Relaxed structures from a DFT study of a neutral Si atom on Ga's site in H-covered GaN(0001)

They can include metastable forms and reference structures, such as a clean host or a free molecule. Learned potentials proposed many of the starting structures, and made any amorphous part.

A slab (B3F9Ga59H18N60Si), relaxed in r2SCAN+rVV10 with the first 45 atoms held:
150
Lattice="11.0051 0 0 -5.5026 9.5307 0 0 0 27.5" pbc="T T F"
F 0.544 0.077 6
F 2.546 1.078 6
F 7.915 2.021 6
F 6.047 3.254 6
F 8.049 4.255 6
F 2.412 5.198 6
F 0.545 6.431 6
F 2.546 7.432 6
F -3.091 8.375 6
B 1.834 0 6.457
B 7.337 3.177 6.457
B 1.834 6.354 6.457
H 7.337 0 6.987
H -0.917 1.588 6.987
H 4.586 1.588 6.987
H 1.834 3.177 6.987
H -0.917 4.765 6.987
H 4.585 4.765 6.987
H -3.668 6.354 6.987
H -0.917 7.942 6.987
H 4.585 7.942 6.987
N 1.834 0 7.997
N 7.337 0 7.997
N -0.917 1.588 7.997
N 4.586 1.588 7.997
N 1.834 3.177 7.997
N 7.337 3.177 7.997
N -0.917 4.765 7.997
N 4.585 4.765 7.997
N -3.668 6.354 7.997
N 1.834 6.354 7.997
N -0.917 7.942 7.997
N 4.585 7.942 7.997
Ga 3.668 0 8.635
Ga 9.171 0 8.635
Ga 0.917 1.588 8.635
Ga 6.42 1.588 8.635
Ga -1.834 3.177 8.635
Ga 3.668 3.177 8.635
Ga 0.917 4.765 8.635
Ga 6.42 4.765 8.635
Ga -1.834 6.354 8.635
Ga 3.668 6.354 8.635
Ga -4.585 7.942 8.635
Ga 0.917 7.942 8.635
N 3.678 0.01 10.588
N 9.172 0 10.572
N 0.92 1.6 10.588
N 6.406 1.586 10.588
N -1.828 3.177 10.576
N 3.669 3.177 10.56
N 0.92 4.753 10.589
N 6.405 4.767 10.588
N 3.678 6.344 10.588
N -1.833 6.354 10.572
N 0.913 7.946 10.577
N 6.416 7.937 10.577
Ga 7.333 0 11.226
Ga -0.916 1.592 11.231
Ga 4.577 1.601 11.229
Ga 1.849 3.177 11.225
Ga 7.342 3.177 11.214
Ga -0.916 4.762 11.231
Ga 4.577 4.753 11.229
Ga 1.834 6.357 11.214
Ga 7.333 6.353 11.226
Ga -0.917 7.947 11.231
Ga 4.586 7.938 11.231
Ga -3.669 9.527 11.214
N 7.321 0.018 13.163
N -0.895 1.596 13.173
N 4.507 1.721 13.218
N 1.989 3.177 13.21
N 7.347 3.178 13.161
N 4.507 4.634 13.219
N -0.895 4.759 13.173
N 7.321 6.337 13.164
N 1.834 6.36 13.161
N 4.577 7.918 13.173
N -0.926 7.968 13.173
N -3.669 9.526 13.161
Ga 3.648 0.009 13.84
Ga 9.167 0 13.818
Ga 0.936 1.579 13.822
Ga 6.425 1.608 13.822
Ga -1.826 3.178 13.837
Si 3.665 3.177 13.809
Ga 6.425 4.747 13.822
Ga 0.937 4.776 13.821
Ga 3.648 6.346 13.84
Ga -1.838 6.355 13.818
Ga 6.417 7.932 13.82
Ga 0.915 7.953 13.82
N 3.662 3.177 15.58
N 0.922 1.59 15.747
N 6.422 1.587 15.747
N 0.922 4.763 15.747
N 6.422 4.766 15.748
N 3.664 0.002 15.781
N -1.834 3.177 15.786
N -1.84 6.355 15.751
N 3.664 6.351 15.781
N 0.918 7.948 15.752
N 6.421 7.936 15.752
N 3.663 9.529 15.751
Ga 4.6 1.608 16.377
Ga 10.1 1.564 16.408
Ga 1.826 3.177 16.414
Ga 7.314 3.177 16.415
Ga 4.6 4.746 16.377
Ga -0.906 4.79 16.408
Ga -3.668 6.355 16.447
Ga 1.802 6.359 16.413
Ga -0.903 7.918 16.411
Ga 4.6 7.967 16.41
Ga -3.7 9.526 16.413
Ga 1.835 9.529 16.447
N 4.591 1.623 18.318
N 1.85 3.178 18.314
N 4.59 4.733 18.317
N 1.812 -0.001 18.36
N 7.336 0.003 18.354
N -0.902 1.569 18.359
N 7.318 3.177 18.364
N -0.901 4.787 18.359
N 1.812 6.356 18.36
N 7.336 6.352 18.354
N -0.906 7.927 18.362
N 4.597 7.959 18.363
Ga 3.67 0.007 18.68
Ga -1.829 3.178 18.689
Ga 3.67 6.348 18.678
Ga 9.148 0.001 19.116
Ga 0.937 1.614 19.099
Ga 6.423 1.57 19.1
Ga 3.647 3.178 19.096
Ga 0.937 4.741 19.099
Ga 6.423 4.785 19.1
Ga -1.857 6.355 19.116
Ga -4.573 7.921 19.118
Ga 0.93 7.965 19.119
H 0.94 1.626 20.646
H 6.363 1.588 20.646
H 3.672 3.178 20.64
H 0.94 4.729 20.646
H 6.362 4.767 20.646
H 9.175 0.008 20.663
H -1.83 6.347 20.663
H -4.584 7.948 20.665
H 0.918 7.936 20.665

A slab (B3F9Ga59H18N60Si, net moment 1 μB), relaxed in r2SCAN+rVV10 with the first 45 atoms held:
150
Lattice="11.0051 0 0 -5.5026 9.5307 0 0 0 27.5" pbc="T T F"
F 0.544 0.077 6
F 2.546 1.078 6
F 7.915 2.021 6
F 6.047 3.254 6
F 8.049 4.255 6
F 2.412 5.198 6
F 0.545 6.431 6
F 2.546 7.432 6
F -3.091 8.375 6
B 1.834 0 6.457
B 7.337 3.177 6.457
B 1.834 6.354 6.457
H 7.337 0 6.987
H -0.917 1.588 6.987
H 4.586 1.588 6.987
H 1.834 3.177 6.987
H -0.917 4.765 6.987
H 4.585 4.765 6.987
H -3.668 6.354 6.987
H -0.917 7.942 6.987
H 4.585 7.942 6.987
N 1.834 0 7.997
N 7.337 0 7.997
N -0.917 1.588 7.997
N 4.586 1.588 7.997
N 1.834 3.177 7.997
N 7.337 3.177 7.997
N -0.917 4.765 7.997
N 4.585 4.765 7.997
N -3.668 6.354 7.997
N 1.834 6.354 7.997
N -0.917 7.942 7.997
N 4.585 7.942 7.997
Ga 3.668 0 8.635
Ga 9.171 0 8.635
Ga 0.917 1.588 8.635
Ga 6.42 1.588 8.635
Ga -1.834 3.177 8.635
Ga 3.668 3.177 8.635
Ga 0.917 4.765 8.635
Ga 6.42 4.765 8.635
Ga -1.834 6.354 8.635
Ga 3.668 6.354 8.635
Ga -4.585 7.942 8.635
Ga 0.917 7.942 8.635
N 3.675 0 10.562
N 9.171 0 10.565
N 0.92 1.586 10.584
N 6.406 1.582 10.584
N -1.827 3.177 10.576
N 3.672 3.167 10.575
N 0.914 4.76 10.573
N 6.416 4.771 10.573
N -1.83 6.364 10.575
N 3.675 6.354 10.576
N -4.582 7.945 10.584
N 0.903 7.949 10.584
Ga 1.852 0 11.212
Ga 7.338 0 11.226
Ga -0.915 1.59 11.231
Ga 4.577 1.572 11.229
Ga 1.831 3.179 11.227
Ga 7.336 3.176 11.215
Ga -0.917 4.766 11.231
Ga 4.585 4.765 11.231
Ga 1.833 6.355 11.215
Ga 7.334 6.351 11.227
Ga 4.588 7.941 11.231
Ga -0.925 7.959 11.229
N 1.989 0 13.196
N 7.344 0 13.153
N 4.508 1.456 13.203
N -0.894 1.584 13.164
N 1.833 3.181 13.153
N 7.322 3.159 13.155
N 4.576 4.742 13.164
N -0.926 4.789 13.164
N 7.336 6.349 13.153
N 1.819 6.372 13.155
N 4.609 7.947 13.164
N -0.995 8.075 13.203
Si 3.667 0 13.814
Ga 9.177 0 13.824
Ga 0.939 1.598 13.829
Ga 6.42 1.566 13.829
Ga 3.648 3.164 13.833
Ga 9.169 3.177 13.831
Ga 0.915 4.772 13.82
Ga 6.418 4.759 13.82
Ga -1.854 6.367 13.833
Ga 3.667 6.354 13.831
Ga -4.563 7.932 13.829
Ga 0.918 7.965 13.829
N 3.668 0 15.572
N 9.168 0 15.742
N 0.929 1.589 15.738
N 6.414 1.579 15.738
N 3.663 3.167 15.741
N 0.919 4.764 15.739
N 6.421 4.768 15.739
N -1.84 6.364 15.741
N -4.574 7.942 15.738
N 0.912 7.952 15.738
N -1.835 3.177 15.767
N 3.668 6.354 15.767
Ga 1.835 0 16.416
Ga -0.897 1.563 16.405
Ga 4.585 1.587 16.416
Ga 7.305 3.173 16.405
Ga 4.598 4.736 16.404
Ga -0.904 4.795 16.404
Ga 1.802 6.358 16.405
Ga -0.917 7.944 16.416
Ga 4.606 7.968 16.405
Ga 7.337 0 16.45
Ga 1.833 3.178 16.45
Ga 7.336 6.353 16.45
N 1.832 0 18.31
N 7.336 0 18.344
N 4.586 1.59 18.31
N 10.096 1.568 18.344
N 1.834 3.177 18.344
N 7.315 3.18 18.344
N 4.599 4.748 18.344
N -0.903 4.783 18.344
N -3.668 6.354 18.344
N 1.812 6.351 18.344
N -0.916 7.941 18.31
N 4.594 7.963 18.344
Ga -1.834 3.177 18.64
Ga 3.668 6.354 18.64
Ga 3.668 0 19.081
Ga 9.14 0 19.107
Ga 0.949 1.582 19.09
Ga 6.397 1.564 19.09
Ga 3.658 3.146 19.089
Ga 0.933 4.739 19.108
Ga 6.435 4.792 19.108
Ga -1.844 6.386 19.089
Ga -4.553 7.949 19.09
Ga 0.895 7.967 19.09
H 0.895 1.577 20.634
H 6.421 1.614 20.634
H 3.69 3.191 20.633
H -1.813 6.341 20.633
H 0.918 7.917 20.634
H 6.398 7.954 20.634
H 9.175 0 20.651
H 0.915 4.769 20.652
H 6.418 4.762 20.652

A slab (B3F9Ga59H18N60Si), relaxed in r2SCAN+rVV10 with the first 45 atoms held:
150
Lattice="11.0051 0 0 -5.5026 9.5307 0 0 0 27.5" pbc="T T F"
F 0.544 0.077 6
F 2.546 1.078 6
F 7.915 2.021 6
F 6.047 3.254 6
F 8.049 4.255 6
F 2.412 5.198 6
F 0.545 6.431 6
F 2.546 7.432 6
F -3.091 8.375 6
B 1.834 0 6.457
B 7.337 3.177 6.457
B 1.834 6.354 6.457
H 7.337 0 6.987
H -0.917 1.588 6.987
H 4.586 1.588 6.987
H 1.834 3.177 6.987
H -0.917 4.765 6.987
H 4.585 4.765 6.987
H -3.668 6.354 6.987
H -0.917 7.942 6.987
H 4.585 7.942 6.987
N 1.834 0 7.997
N 7.337 0 7.997
N -0.917 1.588 7.997
N 4.586 1.588 7.997
N 1.834 3.177 7.997
N 7.337 3.177 7.997
N -0.917 4.765 7.997
N 4.585 4.765 7.997
N -3.668 6.354 7.997
N 1.834 6.354 7.997
N -0.917 7.942 7.997
N 4.585 7.942 7.997
Ga 3.668 0 8.635
Ga 9.171 0 8.635
Ga 0.917 1.588 8.635
Ga 6.42 1.588 8.635
Ga -1.834 3.177 8.635
Ga 3.668 3.177 8.635
Ga 0.917 4.765 8.635
Ga 6.42 4.765 8.635
Ga -1.834 6.354 8.635
Ga 3.668 6.354 8.635
Ga -4.585 7.942 8.635
Ga 0.917 7.942 8.635
N 3.675 0 10.568
N 9.172 0 10.569
N 0.919 1.585 10.588
N 6.406 1.582 10.588
N -1.828 3.177 10.58
N 3.672 3.167 10.58
N 0.913 4.76 10.577
N 6.415 4.77 10.577
N -1.83 6.363 10.58
N 3.675 6.354 10.58
N -4.583 7.945 10.588
N 0.903 7.948 10.588
Ga 1.851 0 11.212
Ga 7.339 0 11.225
Ga -0.916 1.589 11.231
Ga 4.578 1.573 11.229
Ga 1.831 3.18 11.225
Ga 7.336 3.176 11.215
Ga -0.917 4.765 11.231
Ga 4.585 4.766 11.231
Ga 1.834 6.354 11.215
Ga 7.334 6.35 11.225
Ga 4.587 7.941 11.231
Ga -0.925 7.958 11.229
N 1.989 0.001 13.212
N 7.346 0 13.161
N 4.508 1.456 13.218
N -0.895 1.584 13.174
N 1.832 3.183 13.161
N 7.323 3.16 13.165
N 4.577 4.743 13.174
N -0.925 4.789 13.174
N 7.335 6.348 13.161
N 1.82 6.372 13.165
N 4.608 7.948 13.174
N -0.994 8.076 13.218
Si 3.667 0 13.816
Ga 9.178 0 13.824
Ga 0.937 1.602 13.824
Ga 6.424 1.567 13.823
Ga -1.836 3.178 13.831
Ga 3.647 3.168 13.828
Ga 0.915 4.773 13.82
Ga 6.418 4.758 13.82
Ga -1.856 6.364 13.828
Ga 3.667 6.354 13.831
Ga -4.565 7.929 13.824
Ga 0.922 7.965 13.824
N 3.668 0 15.595
N 0.923 1.594 15.75
N 6.422 1.58 15.749
N -4.579 7.936 15.75
N 0.919 7.95 15.749
N 9.168 0 15.756
N -1.835 3.177 15.783
N 3.66 3.174 15.752
N 0.918 4.763 15.753
N 6.421 4.767 15.753
N -1.842 6.356 15.752
N 3.668 6.353 15.783
Ga 1.808 0 16.38
Ga 7.343 0 16.449
Ga -0.904 1.566 16.409
Ga 4.599 1.611 16.38
Ga 1.831 3.182 16.449
Ga 7.31 3.177 16.409
Ga 4.599 4.742 16.409
Ga -0.904 4.788 16.409
Ga 7.333 6.348 16.449
Ga 1.808 6.354 16.409
Ga -0.904 7.92 16.38
Ga 4.599 7.965 16.409
N 1.827 0 18.321
N 4.59 1.597 18.321
N -0.913 7.936 18.321
N 7.34 0.001 18.354
N -0.903 1.57 18.362
N 1.833 3.181 18.354
N 7.314 3.175 18.362
N 4.596 4.745 18.361
N -0.906 4.788 18.362
N 1.811 6.357 18.362
N 7.335 6.352 18.354
N 4.6 7.963 18.362
Ga 3.669 0.001 18.722
Ga -1.834 3.178 18.684
Ga 3.669 6.355 18.684
Ga 9.15 0.001 19.118
Ga 0.936 1.605 19.101
Ga 6.425 1.565 19.101
Ga 3.646 3.17 19.1
Ga 0.928 4.747 19.118
Ga 6.431 4.785 19.118
Ga -1.857 6.363 19.1
Ga -4.566 7.927 19.1
Ga 0.922 7.967 19.101
H 0.941 1.546 20.646
H 6.372 1.59 20.646
H 3.694 3.137 20.646
H -1.809 6.395 20.646
H 0.868 7.942 20.646
H -4.562 7.985 20.646
H 9.171 0.001 20.665
H 0.917 4.766 20.665
H 6.419 4.765 20.666
